Relaxed structures from a DFT study of the reaction GeH3* → GeH2* + H* (decomposition of an adsorbed fragment; the group's H moves to a surface Si atom that is two bonds from its site, and its Ge atom bonds to a surface Si atom that is three or more bonds from its site) at the two atoms of one dimer (Si-GeH3 and Si-H) on otherwise clean Si(001)-2×1, with one Ge atom just under the site

They can include metastable forms and reference structures, such as a clean host or a free molecule. Learned potentials proposed many of the starting structures, and made any amorphous part.

A slab (Ge2H36Si111), relaxed in r2SCAN+rVV10 with the first 64 atoms held:
149
Lattice="15.3748 0 0 0 15.3748 0 0 0 25" pbc="T T F"
H 1.922 0.789 6
H 5.766 0.789 6
H 9.609 0.789 6
H 13.453 0.789 6
H 1.922 3.055 6
H 5.766 3.055 6
H 9.609 3.055 6
H 13.453 3.055 6
H 1.922 4.633 6
H 5.766 4.633 6
H 9.609 4.633 6
H 13.453 4.633 6
H 1.922 6.899 6
H 5.766 6.899 6
H 9.609 6.899 6
H 13.453 6.899 6
H 1.922 8.476 6
H 5.766 8.476 6
H 9.609 8.476 6
H 13.453 8.476 6
H 1.922 10.742 6
H 5.766 10.742 6
H 9.609 10.742 6
H 13.453 10.742 6
H 1.922 12.32 6
H 5.766 12.32 6
H 9.609 12.32 6
H 13.453 12.32 6
H 1.922 14.586 6
H 5.766 14.586 6
H 9.609 14.586 6
H 13.453 14.586 6
Si 1.922 1.922 6.968
Si 5.766 1.922 6.968
Si 9.609 1.922 6.968
Si 13.453 1.922 6.968
Si 1.922 5.766 6.968
Si 5.766 5.766 6.968
Si 9.609 5.766 6.968
Si 13.453 5.766 6.968
Si 1.922 9.609 6.968
Si 5.766 9.609 6.968
Si 9.609 9.609 6.968
Si 13.453 9.609 6.968
Si 1.922 13.453 6.968
Si 5.766 13.453 6.968
Si 9.609 13.453 6.968
Si 13.453 13.453 6.968
Si 0 1.922 8.327
Si 3.844 1.922 8.327
Si 7.687 1.922 8.327
Si 11.531 1.922 8.327
Si 0 5.766 8.327
Si 3.844 5.766 8.327
Si 7.687 5.766 8.327
Si 11.531 5.766 8.327
Si 0 9.609 8.327
Si 3.844 9.609 8.327
Si 7.687 9.609 8.327
Si 11.531 9.609 8.327
Si 0 13.453 8.327
Si 3.844 13.453 8.327
Si 7.687 13.453 8.327
Si 11.531 13.453 8.327
Si 3.91 0 9.682
Si 7.675 0.001 9.687
Si 11.597 0 9.681
Si 15.359 0 9.687
Si 3.861 3.842 9.684
Si 7.631 3.845 9.69
Si 11.546 3.841 9.686
Si 15.313 3.842 9.68
Si 3.903 7.689 9.68
Si 7.66 7.687 9.68
Si 11.589 7.688 9.678
Si 15.356 7.688 9.685
Si 3.865 11.531 9.687
Si 7.631 11.53 9.688
Si 11.547 11.533 9.685
Si 15.315 11.533 9.679
Si 1.956 0 10.94
Si 9.646 0.003 10.943
Si 1.891 3.842 10.939
Si 1.95 7.688 10.94
Si 9.63 7.688 10.926
Si 1.894 11.531 10.94
Si 9.587 3.847 10.958
Si 9.587 11.528 10.955
Si 5.796 0.002 11.143
Si 13.481 -0.001 11.143
Si 5.736 3.843 11.143
Si 13.426 3.836 11.135
Si 5.783 7.692 11.14
Si 13.474 7.687 11.136
Si 5.742 11.528 11.146
Si 13.428 11.539 11.132
Si 1.924 1.922 12.268
Si 9.615 1.919 12.282
Si 1.911 5.764 12.265
Si 9.589 5.78 12.255
Si 1.923 9.61 12.269
Si 9.578 9.597 12.26
Si 1.924 13.452 12.266
Si 9.613 13.457 12.275
Si 5.735 5.768 12.54
Si 13.457 5.759 12.537
Si 13.463 9.617 12.532
Si 5.764 13.455 12.549
Si 5.767 1.922 12.555
Si 13.452 1.919 12.553
Si 5.773 9.609 12.559
Si 13.451 13.453 12.556
Si 3.738 1.816 13.806
Si 11.433 1.795 13.821
Si 0.107 2.027 13.802
Si 7.795 2.015 13.814
Si 0.099 5.652 13.801
Ge 7.784 5.724 13.82
Si 11.418 5.798 13.762
Si 3.721 5.875 13.8
Si 3.739 9.502 13.803
Si 11.424 9.574 13.756
Si 0.105 9.721 13.8
Si 7.812 9.667 13.798
Si 0.108 13.345 13.802
Si 7.79 13.356 13.804
Si 3.737 13.56 13.804
Si 11.425 13.57 13.819
Si 0.994 -0.001 14.537
Si 2.847 3.844 14.538
Si 10.5 3.796 14.543
Si 0.979 7.687 14.529
Si 2.854 11.53 14.537
Si 10.493 11.565 14.538
Si 8.686 15.37 14.547
Si 8.352 7.726 15.024
Si 10.75 7.692 15.01
Si 8.281 11.52 15.226
Si 3.218 0 15.265
Si 0.622 3.841 15.264
Si 8.298 3.826 15.269
Si 3.199 7.688 15.258
Si 0.628 11.532 15.263
Si 10.91 15.37 15.289
H 11.338 7.694 16.38
H 6.025 7.823 17.244
Ge 7.55 7.739 17.259
H 7.969 6.458 17.972
H 8.107 8.936 18.022

A slab (Ge2H36Si111), relaxed in r2SCAN+rVV10 with the first 64 atoms held:
149
Lattice="15.3748 0 0 0 15.3748 0 0 0 25" pbc="T T F"
H 1.922 0.789 6
H 5.766 0.789 6
H 9.609 0.789 6
H 13.453 0.789 6
H 1.922 3.055 6
H 5.766 3.055 6
H 9.609 3.055 6
H 13.453 3.055 6
H 1.922 4.633 6
H 5.766 4.633 6
H 9.609 4.633 6
H 13.453 4.633 6
H 1.922 6.899 6
H 5.766 6.899 6
H 9.609 6.899 6
H 13.453 6.899 6
H 1.922 8.476 6
H 5.766 8.476 6
H 9.609 8.476 6
H 13.453 8.476 6
H 1.922 10.742 6
H 5.766 10.742 6
H 9.609 10.742 6
H 13.453 10.742 6
H 1.922 12.32 6
H 5.766 12.32 6
H 9.609 12.32 6
H 13.453 12.32 6
H 1.922 14.586 6
H 5.766 14.586 6
H 9.609 14.586 6
H 13.453 14.586 6
Si 1.922 1.922 6.968
Si 5.766 1.922 6.968
Si 9.609 1.922 6.968
Si 13.453 1.922 6.968
Si 1.922 5.766 6.968
Si 5.766 5.766 6.968
Si 9.609 5.766 6.968
Si 13.453 5.766 6.968
Si 1.922 9.609 6.968
Si 5.766 9.609 6.968
Si 9.609 9.609 6.968
Si 13.453 9.609 6.968
Si 1.922 13.453 6.968
Si 5.766 13.453 6.968
Si 9.609 13.453 6.968
Si 13.453 13.453 6.968
Si 0 1.922 8.327
Si 3.844 1.922 8.327
Si 7.687 1.922 8.327
Si 11.531 1.922 8.327
Si 0 5.766 8.327
Si 3.844 5.766 8.327
Si 7.687 5.766 8.327
Si 11.531 5.766 8.327
Si 0 9.609 8.327
Si 3.844 9.609 8.327
Si 7.687 9.609 8.327
Si 11.531 9.609 8.327
Si 0 13.453 8.327
Si 3.844 13.453 8.327
Si 7.687 13.453 8.327
Si 11.531 13.453 8.327
Si 15.335 -0.001 9.698
Si 3.875 3.848 9.702
Si 7.655 3.845 9.694
Si 11.538 3.849 9.691
Si 15.315 3.847 9.684
Si 3.887 7.682 9.661
Si 7.663 7.684 9.664
Si 11.587 7.673 9.669
Si 15.33 7.685 9.683
Si 3.877 11.535 9.69
Si 7.665 11.54 9.685
Si 11.582 11.545 9.657
Si 15.334 11.531 9.679
Si 3.904 15.371 9.688
Si 7.657 15.371 9.688
Si 11.544 15.367 9.711
Si 1.933 7.689 10.919
Si 9.627 7.662 10.907
Si 9.645 11.577 10.922
Si 1.945 15.373 10.941
Si 1.893 3.841 10.956
Si 9.592 3.868 10.996
Si 1.907 11.531 10.958
Si 9.58 15.341 11.001
Si 13.424 3.841 11.13
Si 5.769 7.678 11.089
Si 13.455 7.683 11.148
Si 13.45 11.543 11.113
Si 5.767 11.565 11.126
Si 5.773 3.829 11.154
Si 5.787 15.357 11.155
Si 13.443 15.367 11.159
Si 9.741 9.614 12.115
Si 1.919 1.918 12.283
Si 9.597 1.92 12.283
Si 1.897 5.791 12.265
Si 9.604 5.806 12.322
Si 1.939 9.582 12.273
Si 1.928 13.455 12.285
Si 5.81 9.61 12.444
Si 9.575 13.422 12.367
Si 13.425 1.927 12.549
Si 5.779 5.778 12.519
Si 13.385 5.752 12.549
Si 13.426 9.631 12.512
Si 5.786 1.904 12.566
Si 5.816 13.447 12.604
Si 13.424 13.436 12.557
Si 7.91 9.641 13.483
Si 3.76 5.794 13.742
Si 3.819 9.592 13.745
Si 11.417 9.688 13.75
Si 3.751 1.789 13.811
Si 7.802 1.788 13.836
Si 0.083 2.012 13.793
Si 11.404 2.002 13.809
Si 0.043 5.642 13.778
Si 11.375 5.732 13.844
Si 0.068 9.745 13.762
Si 0.09 13.347 13.793
Si 3.76 13.579 13.805
Ge 7.747 5.893 13.937
Si 11.428 13.298 13.86
Si 7.809 13.413 13.947
Si 2.836 3.801 14.524
Si 0.768 7.696 14.549
Si 2.864 11.569 14.537
Si 0.975 15.367 14.539
Si 8.698 3.807 14.603
Si 10.556 15.328 14.557
Si 3.118 7.699 14.959
Si 10.858 7.753 14.966
Si 8.461 7.967 15.024
Si 8.492 11.348 14.984
Si 0.616 3.838 15.23
Si 10.918 3.845 15.232
Si 10.904 11.448 15.249
Si 0.638 11.529 15.236
Si 8.341 15.336 15.255
Si 3.198 15.37 15.273
H 3.48 7.687 16.403
H 11.396 7.798 16.358
H 6.121 9.63 16.54
Ge 7.662 9.681 16.599
H 8.074 9.655 18.078

A slab (Ge2H36Si111), relaxed in r2SCAN+rVV10 with the first 64 atoms held:
149
Lattice="15.3748 0 0 0 15.3748 0 0 0 25" pbc="T T F"
H 1.922 0.789 6
H 5.766 0.789 6
H 9.609 0.789 6
H 13.453 0.789 6
H 1.922 3.055 6
H 5.766 3.055 6
H 9.609 3.055 6
H 13.453 3.055 6
H 1.922 4.633 6
H 5.766 4.633 6
H 9.609 4.633 6
H 13.453 4.633 6
H 1.922 6.899 6
H 5.766 6.899 6
H 9.609 6.899 6
H 13.453 6.899 6
H 1.922 8.476 6
H 5.766 8.476 6
H 9.609 8.476 6
H 13.453 8.476 6
H 1.922 10.742 6
H 5.766 10.742 6
H 9.609 10.742 6
H 13.453 10.742 6
H 1.922 12.32 6
H 5.766 12.32 6
H 9.609 12.32 6
H 13.453 12.32 6
H 1.922 14.586 6
H 5.766 14.586 6
H 9.609 14.586 6
H 13.453 14.586 6
Si 1.922 1.922 6.968
Si 5.766 1.922 6.968
Si 9.609 1.922 6.968
Si 13.453 1.922 6.968
Si 1.922 5.766 6.968
Si 5.766 5.766 6.968
Si 9.609 5.766 6.968
Si 13.453 5.766 6.968
Si 1.922 9.609 6.968
Si 5.766 9.609 6.968
Si 9.609 9.609 6.968
Si 13.453 9.609 6.968
Si 1.922 13.453 6.968
Si 5.766 13.453 6.968
Si 9.609 13.453 6.968
Si 13.453 13.453 6.968
Si 0 1.922 8.327
Si 3.844 1.922 8.327
Si 7.687 1.922 8.327
Si 11.531 1.922 8.327
Si 0 5.766 8.327
Si 3.844 5.766 8.327
Si 7.687 5.766 8.327
Si 11.531 5.766 8.327
Si 0 9.609 8.327
Si 3.844 9.609 8.327
Si 7.687 9.609 8.327
Si 11.531 9.609 8.327
Si 0 13.453 8.327
Si 3.844 13.453 8.327
Si 7.687 13.453 8.327
Si 11.531 13.453 8.327
Si 15.341 0.001 9.692
Si 3.872 3.843 9.699
Si 7.652 3.844 9.7
Si 15.324 3.845 9.687
Si 11.548 3.85 9.697
Si 3.871 7.682 9.663
Si 7.652 7.685 9.667
Si 11.589 7.674 9.673
Si 15.337 7.684 9.682
Si 3.874 11.54 9.682
Si 7.656 11.538 9.684
Si 11.589 11.544 9.659
Si 15.348 11.532 9.678
Si 3.897 15.372 9.683
Si 7.649 15.37 9.689
Si 11.547 15.367 9.708
Si 1.943 0.001 10.941
Si 1.926 7.686 10.936
Si 9.622 7.652 10.903
Si 9.643 11.565 10.911
Si 1.902 3.844 10.961
Si 9.597 3.866 10.997
Si 1.919 11.528 10.959
Si 9.58 15.348 10.995
Si 13.449 0.005 11.149
Si 13.435 3.852 11.141
Si 5.753 7.675 11.09
Si 13.462 7.674 11.146
Si 13.462 11.535 11.112
Si 5.757 11.562 11.125
Si 5.765 3.833 11.157
Si 5.776 15.366 11.152
Si 9.714 9.607 12.118
Si 1.918 1.915 12.281
Si 9.591 1.919 12.294
Si 1.868 5.778 12.268
Si 9.6 5.803 12.328
Si 1.913 9.595 12.27
Si 9.551 13.411 12.343
Si 1.926 13.458 12.273
Si 5.758 9.606 12.447
Si 5.736 5.78 12.53
Si 13.496 9.621 12.512
Si 13.465 13.444 12.534
Si 5.761 1.908 12.571
Si 13.438 1.93 12.553
Si 13.424 5.758 12.574
Si 5.777 13.455 12.592
Si 7.868 9.623 13.473
Si 11.458 9.6 13.698
Si 3.731 1.793 13.824
Si 7.785 1.8 13.835
Si 0.09 2.02 13.806
Si 11.414 2.026 13.817
Si 0.088 5.7 13.8
Si 11.387 5.732 13.835
Si 3.712 5.804 13.753
Si 3.768 9.573 13.759
Si 0.124 9.679 13.787
Si 0.107 13.353 13.8
Si 11.445 13.401 13.796
Si 3.735 13.58 13.816
Ge 7.723 5.887 13.927
Si 7.778 13.452 13.922
Si 0.98 0.003 14.546
Si 2.808 3.805 14.532
Si 2.826 11.565 14.524
Si 10.509 0.01 14.566
Si 8.69 3.814 14.605
Si 0.671 7.691 14.895
Si 10.743 11.465 14.905
Si 3.051 7.693 14.999
Si 10.841 7.731 14.978
Si 8.448 7.958 15.014
Si 8.358 11.361 14.969
Si 0.598 3.854 15.223
Si 10.91 3.861 15.236
Si 0.615 11.519 15.222
Si 8.301 15.349 15.271
Si 3.202 15.371 15.291
H 3.611 7.684 16.38
H 11.382 7.806 16.367
H 6.134 9.622 16.613
Ge 7.672 9.658 16.612
H 8.151 9.681 18.071

A slab (Ge2H36Si111), relaxed in r2SCAN+rVV10 with the first 64 atoms held:
149
Lattice="15.3748 0 0 0 15.3748 0 0 0 25" pbc="T T F"
H 1.922 0.789 6
H 5.766 0.789 6
H 9.609 0.789 6
H 13.453 0.789 6
H 1.922 3.055 6
H 5.766 3.055 6
H 9.609 3.055 6
H 13.453 3.055 6
H 1.922 4.633 6
H 5.766 4.633 6
H 9.609 4.633 6
H 13.453 4.633 6
H 1.922 6.899 6
H 5.766 6.899 6
H 9.609 6.899 6
H 13.453 6.899 6
H 1.922 8.476 6
H 5.766 8.476 6
H 9.609 8.476 6
H 13.453 8.476 6
H 1.922 10.742 6
H 5.766 10.742 6
H 9.609 10.742 6
H 13.453 10.742 6
H 1.922 12.32 6
H 5.766 12.32 6
H 9.609 12.32 6
H 13.453 12.32 6
H 1.922 14.586 6
H 5.766 14.586 6
H 9.609 14.586 6
H 13.453 14.586 6
Si 1.922 1.922 6.968
Si 5.766 1.922 6.968
Si 9.609 1.922 6.968
Si 13.453 1.922 6.968
Si 1.922 5.766 6.968
Si 5.766 5.766 6.968
Si 9.609 5.766 6.968
Si 13.453 5.766 6.968
Si 1.922 9.609 6.968
Si 5.766 9.609 6.968
Si 9.609 9.609 6.968
Si 13.453 9.609 6.968
Si 1.922 13.453 6.968
Si 5.766 13.453 6.968
Si 9.609 13.453 6.968
Si 13.453 13.453 6.968
Si 0 1.922 8.327
Si 3.844 1.922 8.327
Si 7.687 1.922 8.327
Si 11.531 1.922 8.327
Si 0 5.766 8.327
Si 3.844 5.766 8.327
Si 7.687 5.766 8.327
Si 11.531 5.766 8.327
Si 0 9.609 8.327
Si 3.844 9.609 8.327
Si 7.687 9.609 8.327
Si 11.531 9.609 8.327
Si 0 13.453 8.327
Si 3.844 13.453 8.327
Si 7.687 13.453 8.327
Si 11.531 13.453 8.327
Si 3.904 -0.001 9.69
Si 15.351 0 9.691
Si 3.863 3.847 9.695
Si 7.636 3.846 9.691
Si 11.528 3.848 9.697
Si 15.32 3.845 9.691
Si 3.88 7.68 9.668
Si 7.66 7.682 9.668
Si 11.599 7.676 9.663
Si 15.348 7.685 9.675
Si 3.861 11.536 9.679
Si 7.649 11.536 9.677
Si 11.577 11.547 9.662
Si 15.337 11.534 9.686
Si 7.672 15.371 9.698
Si 11.564 15.366 9.707
Si 1.947 0.001 10.95
Si 9.64 7.65 10.897
Si 1.93 7.687 10.939
Si 9.625 11.563 10.914
Si 1.897 3.841 10.97
Si 9.57 3.87 10.995
Si 1.91 11.533 10.971
Si 9.613 15.351 11.011
Si 5.752 3.839 11.148
Si 13.417 3.835 11.133
Si 5.765 7.666 11.099
Si 13.475 7.681 11.127
Si 5.747 11.556 11.106
Si 13.445 11.552 11.122
Si 13.466 15.371 11.15
Si 5.795 -0.001 11.155
Si 9.717 9.602 12.11
Si 1.923 1.917 12.287
Si 9.589 1.928 12.299
Si 1.887 5.786 12.276
Si 9.558 5.809 12.321
Si 1.931 9.589 12.278
Si 1.926 13.461 12.285
Si 5.771 9.61 12.437
Si 9.596 13.403 12.357
Si 5.769 5.77 12.541
Si 13.427 5.759 12.529
Si 13.476 9.621 12.493
Si 5.767 1.923 12.568
Si 13.445 1.92 12.55
Si 5.761 13.445 12.565
Si 13.443 13.452 12.562
Si 7.874 9.604 13.469
Si 3.741 5.785 13.746
Si 11.454 9.617 13.693
Si 3.742 1.797 13.822
Si 11.422 1.839 13.81
Si 0.096 2.006 13.801
Si 7.784 2.032 13.84
Si 0.063 5.655 13.787
Si 11.41 5.826 13.793
Si 3.793 9.593 13.751
Si 0.094 9.729 13.771
Si 0.103 13.361 13.8
Si 11.426 13.479 13.839
Si 3.74 13.579 13.813
Ge 7.76 5.784 13.946
Si 7.748 13.335 13.892
Si 2.822 3.801 14.527
Si 2.852 11.569 14.534
Si 0.997 15.371 14.539
Si 8.655 0 14.58
Si 10.489 3.832 14.567
Si 0.749 7.693 14.625
Si 10.817 11.49 14.907
Si 3.096 7.693 14.962
Si 10.785 7.769 14.982
Si 8.387 7.914 15.002
Si 8.441 11.314 14.977
Si 0.607 3.836 15.231
Si 0.631 11.533 15.233
Si 10.878 15.363 15.173
Si 3.217 -0.001 15.291
Si 8.293 3.832 15.319
H 3.519 7.687 16.39
H 11.356 7.796 16.361
Ge 7.677 9.641 16.608
H 6.137 9.665 16.612
H 8.158 9.659 18.066

A slab (Ge2H36Si111), relaxed in r2SCAN+rVV10 with the first 64 atoms held:
149
Lattice="15.3748 0 0 0 15.3748 0 0 0 25" pbc="T T F"
H 1.922 0.789 6
H 5.766 0.789 6
H 9.609 0.789 6
H 13.453 0.789 6
H 1.922 3.055 6
H 5.766 3.055 6
H 9.609 3.055 6
H 13.453 3.055 6
H 1.922 4.633 6
H 5.766 4.633 6
H 9.609 4.633 6
H 13.453 4.633 6
H 1.922 6.899 6
H 5.766 6.899 6
H 9.609 6.899 6
H 13.453 6.899 6
H 1.922 8.476 6
H 5.766 8.476 6
H 9.609 8.476 6
H 13.453 8.476 6
H 1.922 10.742 6
H 5.766 10.742 6
H 9.609 10.742 6
H 13.453 10.742 6
H 1.922 12.32 6
H 5.766 12.32 6
H 9.609 12.32 6
H 13.453 12.32 6
H 1.922 14.586 6
H 5.766 14.586 6
H 9.609 14.586 6
H 13.453 14.586 6
Si 1.922 1.922 6.968
Si 5.766 1.922 6.968
Si 9.609 1.922 6.968
Si 13.453 1.922 6.968
Si 1.922 5.766 6.968
Si 5.766 5.766 6.968
Si 9.609 5.766 6.968
Si 13.453 5.766 6.968
Si 1.922 9.609 6.968
Si 5.766 9.609 6.968
Si 9.609 9.609 6.968
Si 13.453 9.609 6.968
Si 1.922 13.453 6.968
Si 5.766 13.453 6.968
Si 9.609 13.453 6.968
Si 13.453 13.453 6.968
Si 0 1.922 8.327
Si 3.844 1.922 8.327
Si 7.687 1.922 8.327
Si 11.531 1.922 8.327
Si 0 5.766 8.327
Si 3.844 5.766 8.327
Si 7.687 5.766 8.327
Si 11.531 5.766 8.327
Si 0 9.609 8.327
Si 3.844 9.609 8.327
Si 7.687 9.609 8.327
Si 11.531 9.609 8.327
Si 0 13.453 8.327
Si 3.844 13.453 8.327
Si 7.687 13.453 8.327
Si 11.531 13.453 8.327
Si 3.908 -0.001 9.687
Si 15.349 -0.001 9.69
Si 3.864 3.844 9.694
Si 7.634 3.846 9.694
Si 11.531 3.849 9.701
Si 15.318 3.844 9.689
Si 3.882 7.68 9.668
Si 7.66 7.682 9.673
Si 11.601 7.676 9.666
Si 15.348 7.685 9.677
Si 3.861 11.539 9.678
Si 7.645 11.535 9.677
Si 11.578 11.546 9.665
Si 15.334 11.534 9.684
Si 7.67 15.373 9.697
Si 11.565 15.366 9.704
Si 1.95 0.001 10.941
Si 1.933 7.687 10.936
Si 9.643 7.654 10.9
Si 9.62 11.562 10.909
Si 1.897 3.846 10.959
Si 9.569 3.87 10.995
Si 1.909 11.527 10.96
Si 9.612 15.352 11
Si 13.421 3.843 11.14
Si 5.763 7.666 11.104
Si 13.475 7.684 11.132
Si 13.447 11.543 11.129
Si 5.744 11.553 11.111
Si 13.464 15.37 11.149
Si 5.794 0 11.157
Si 5.749 3.841 11.153
Si 9.714 9.605 12.118
Si 1.92 1.917 12.278
Si 9.593 1.926 12.298
Si 1.871 5.779 12.267
Si 9.559 5.809 12.325
Si 1.911 9.594 12.272
Si 9.597 13.41 12.342
Si 1.921 13.459 12.274
Si 5.757 9.608 12.448
Si 13.448 5.764 12.546
Si 13.494 9.617 12.514
Si 5.764 1.923 12.574
Si 13.442 1.921 12.551
Si 5.752 5.771 12.553
Si 5.759 13.446 12.569
Si 13.436 13.451 12.563
Si 7.867 9.604 13.474
Si 11.455 9.612 13.699
Si 3.731 1.802 13.824
Si 11.42 1.825 13.819
Si 0.093 2.015 13.804
Si 7.788 2.022 13.841
Si 0.093 5.705 13.801
Si 3.714 5.801 13.754
Si 11.417 5.826 13.793
Si 3.766 9.569 13.759
Si 0.121 9.673 13.788
Si 0.098 13.357 13.8
Si 11.408 13.496 13.836
Si 3.731 13.576 13.815
Ge 7.754 5.781 13.945
Si 7.753 13.34 13.892
Si 0.989 -0.001 14.544
Si 2.796 3.807 14.535
Si 2.824 11.56 14.525
Si 10.497 3.828 14.566
Si 8.69 15.372 14.58
Si 0.668 7.691 14.909
Si 10.81 11.496 14.911
Si 3.051 7.689 15.001
Si 10.781 7.764 14.985
Si 8.385 7.911 15.004
Si 8.43 11.314 14.98
Si 0.584 3.852 15.222
Si 0.613 11.52 15.213
Si 10.907 15.361 15.225
Si 3.212 -0.001 15.287
Si 8.301 3.828 15.311
H 3.617 7.683 16.379
H 11.353 7.788 16.362
Ge 7.677 9.637 16.614
H 6.139 9.658 16.627
H 8.17 9.658 18.068

A slab (Ge2H36Si111), relaxed in r2SCAN+rVV10 with the first 64 atoms held:
149
Lattice="15.3748 0 0 0 15.3748 0 0 0 25" pbc="T T F"
H 1.922 0.789 6
H 5.766 0.789 6
H 9.609 0.789 6
H 13.453 0.789 6
H 1.922 3.055 6
H 5.766 3.055 6
H 9.609 3.055 6
H 13.453 3.055 6
H 1.922 4.633 6
H 5.766 4.633 6
H 9.609 4.633 6
H 13.453 4.633 6
H 1.922 6.899 6
H 5.766 6.899 6
H 9.609 6.899 6
H 13.453 6.899 6
H 1.922 8.476 6
H 5.766 8.476 6
H 9.609 8.476 6
H 13.453 8.476 6
H 1.922 10.742 6
H 5.766 10.742 6
H 9.609 10.742 6
H 13.453 10.742 6
H 1.922 12.32 6
H 5.766 12.32 6
H 9.609 12.32 6
H 13.453 12.32 6
H 1.922 14.586 6
H 5.766 14.586 6
H 9.609 14.586 6
H 13.453 14.586 6
Si 1.922 1.922 6.968
Si 5.766 1.922 6.968
Si 9.609 1.922 6.968
Si 13.453 1.922 6.968
Si 1.922 5.766 6.968
Si 5.766 5.766 6.968
Si 9.609 5.766 6.968
Si 13.453 5.766 6.968
Si 1.922 9.609 6.968
Si 5.766 9.609 6.968
Si 9.609 9.609 6.968
Si 13.453 9.609 6.968
Si 1.922 13.453 6.968
Si 5.766 13.453 6.968
Si 9.609 13.453 6.968
Si 13.453 13.453 6.968
Si 0 1.922 8.327
Si 3.844 1.922 8.327
Si 7.687 1.922 8.327
Si 11.531 1.922 8.327
Si 0 5.766 8.327
Si 3.844 5.766 8.327
Si 7.687 5.766 8.327
Si 11.531 5.766 8.327
Si 0 9.609 8.327
Si 3.844 9.609 8.327
Si 7.687 9.609 8.327
Si 11.531 9.609 8.327
Si 0 13.453 8.327
Si 3.844 13.453 8.327
Si 7.687 13.453 8.327
Si 11.531 13.453 8.327
Si 3.904 -0.001 9.684
Si 15.347 0.002 9.69
Si 3.875 3.844 9.699
Si 7.649 3.844 9.709
Si 15.313 3.845 9.681
Si 11.54 3.85 9.7
Si 3.885 7.681 9.662
Si 7.657 7.685 9.671
Si 11.593 7.675 9.674
Si 15.355 7.684 9.683
Si 3.871 11.539 9.676
Si 7.639 11.536 9.678
Si 11.582 11.543 9.657
Si 15.339 11.535 9.667
Si 7.666 15.367 9.699
Si 11.55 15.366 9.716
Si 1.946 0.006 10.94
Si 1.892 3.842 10.94
Si 9.631 7.622 10.913
Si 1.946 7.683 10.939
Si 1.909 11.532 10.937
Si 9.627 11.558 10.897
Si 9.596 3.85 11.009
Si 9.598 15.355 11.03
Si 13.459 0.022 11.147
Si 13.43 3.853 11.14
Si 5.76 7.665 11.098
Si 13.477 7.668 11.134
Si 13.457 11.541 11.104
Si 5.744 11.556 11.128
Si 5.784 0.007 11.152
Si 5.757 3.844 11.17
Si 9.679 9.6 12.099
Si 1.917 1.923 12.274
Si 9.582 1.92 12.347
Si 1.901 5.764 12.269
Si 9.588 5.784 12.341
Si 1.941 9.609 12.26
Si 1.923 13.454 12.259
Si 9.537 13.379 12.361
Si 5.726 9.598 12.452
Si 13.518 9.62 12.487
Si 13.496 13.453 12.518
Si 5.78 1.918 12.583
Si 13.438 1.941 12.563
Si 5.739 5.788 12.559
Si 13.421 5.764 12.569
Si 5.762 13.461 12.572
Si 7.837 9.608 13.472
Si 11.475 9.571 13.659
Si 3.735 1.818 13.806
Si 0.096 2.041 13.806
Si 11.43 2.085 13.849
Si 0.085 5.654 13.805
Si 11.39 5.73 13.825
Si 3.715 5.879 13.796
Si 3.755 9.5 13.798
Si 0.13 9.718 13.79
Si 0.123 13.344 13.802
Si 11.496 13.503 13.809
Si 3.728 13.572 13.802
Si 7.795 1.897 13.859
Ge 7.749 5.81 13.925
Si 7.742 13.476 13.916
Si 0.98 0.013 14.537
Si 2.848 3.847 14.541
Si 0.988 7.678 14.53
Si 2.864 11.532 14.526
Si 10.594 11.521 14.526
Si 10.482 0.083 14.571
Si 10.811 7.733 14.963
Si 8.418 7.922 14.986
Si 8.274 11.373 14.963
Si 8.451 3.818 15.087
Si 8.27 0.004 15.221
Si 10.867 3.898 15.242
Si 3.2 0.007 15.263
Si 0.624 3.848 15.267
Si 3.212 7.691 15.26
Si 0.639 11.526 15.261
H 11.365 7.844 16.345
H 7.841 3.798 16.449
Ge 7.746 9.619 16.625
H 6.214 9.642 16.743
H 8.343 9.683 18.038
